Relaxed crystal structures

TlTaCl6 (F-43m), relaxed in r2SCAN+rVV10:
{"group": "F-43m", "cell": {"a": 9.775}, "sites": [["Tl", "4a", 0, 0, 0], ["Ta", "4c", 0.25, 0.25, 0.25], ["Cl", "24g", 0.4909, 0.25, 0.25]]}

AgTaCl6 (R-3), relaxed in r2SCAN+rVV10:
{"group": "R-3", "cell": {"a": 6.216, "c": 17.224}, "sites": [["Ta", "3a", 0, 0, 0], ["Ag", "3b", 0, 0, 0.5], ["Cl", "18f", 0.3202, 0.3003, 0.0785]]}

HgHfCl6 (R-3), relaxed in r2SCAN+rVV10:
{"group": "R-3", "cell": {"a": 6.285, "c": 17.398}, "sites": [["Hf", "3a", 0, 0, 0], ["Hg", "3b", 0, 0, 0.5], ["Cl", "18f", 0.3285, 0.3125, 0.0802]]}

LuBiCl6 (Amm2), relaxed in r2SCAN+rVV10:
{"group": "Amm2", "cell": {"a": 8.496, "b": 3.786, "c": 11.889}, "sites": [["Lu", "2a", 0, 0, 0.244], ["Bi", "2b", 0.5, 0, 0.7631], ["Cl", "2a", 0, 0, 0.5928], ["Cl", "2b", 0.5, 0, 0.4259], ["Cl", "4c", 0.3083, 0, 0.1481], ["Cl", "4c", 0.1774, 0, 0.8544]]}

LuBiCl6 (P-6), relaxed in r2SCAN+rVV10:
{"group": "P-6", "cell": {"a": 7.546, "c": 3.906}, "sites": [["Lu", "1c", "1/3", "2/3", 0], ["Bi", "1f", "2/3", "1/3", 0.5], ["Cl", "3j", 0.3828, 0.2968, 0], ["Cl", "3k", 0.5991, 0.7014, 0.5]]}

LuBiCl6 (Pmn21), relaxed in r2SCAN+rVV10:
{"group": "Pmn2_1", "cell": {"a": 9.251, "b": 6.833, "c": 6.075}, "sites": [["Lu", "2a", 0, 0.136, 0.059], ["Bi", "2a", 0, 0.6405, 0.4545], ["Cl", "2a", 0, 0.2796, 0.6697], ["Cl", "2a", 0, 0.796, 0.8595], ["Cl", "4b", 0.1778, 0.9295, 0.3227], ["Cl", "4b", 0.18, 0.4099, 0.1697]]}

PbHfCl6 (Amm2), relaxed in r2SCAN+rVV10:
{"group": "Amm2", "cell": {"a": 8.781, "b": 3.708, "c": 11.601}, "sites": [["Hf", "2a", 0, 0, 0.244], ["Pb", "2b", 0.5, 0, 0.7625], ["Cl", "2a", 0, 0, 0.5941], ["Cl", "2b", 0.5, 0, 0.4376], ["Cl", "4c", 0.27, 0, 0.1518], ["Cl", "4c", 0.1624, 0, 0.8559]]}

LuBiCl6 (C2), relaxed in r2SCAN+rVV10:
{"group": "C2", "cell": {"a": 6.814, "b": 11.796, "c": 6.314, "beta": 110.92}, "sites": [["Lu", "2a", 0, 0.1667, 0], ["Bi", "2a", 0, 0.8345, 0], ["Cl", "4c", 0.2274, 0.0081, 0.2543], ["Cl", "4c", 0.2468, 0.3209, 0.2491], ["Cl", "4c", 0.2668, 0.6718, 0.2455]]}

LuBiCl6 (P21/m), relaxed in r2SCAN+rVV10:
{"group": "P2_1/m", "cell": {"a": 7.64, "b": 8.472, "c": 6.225, "beta": 107.83}, "sites": [["Lu", "2e", 0.127, 0.25, 0.0136], ["Bi", "2e", 0.6365, 0.25, 0.0239], ["Cl", "2e", 0.9675, 0.25, 0.3318], ["Cl", "2e", 0.4479, 0.25, 0.3285], ["Cl", "4f", 0.8364, 0.0661, 0.7924], ["Cl", "4f", 0.3094, 0.0667, 0.7943]]}
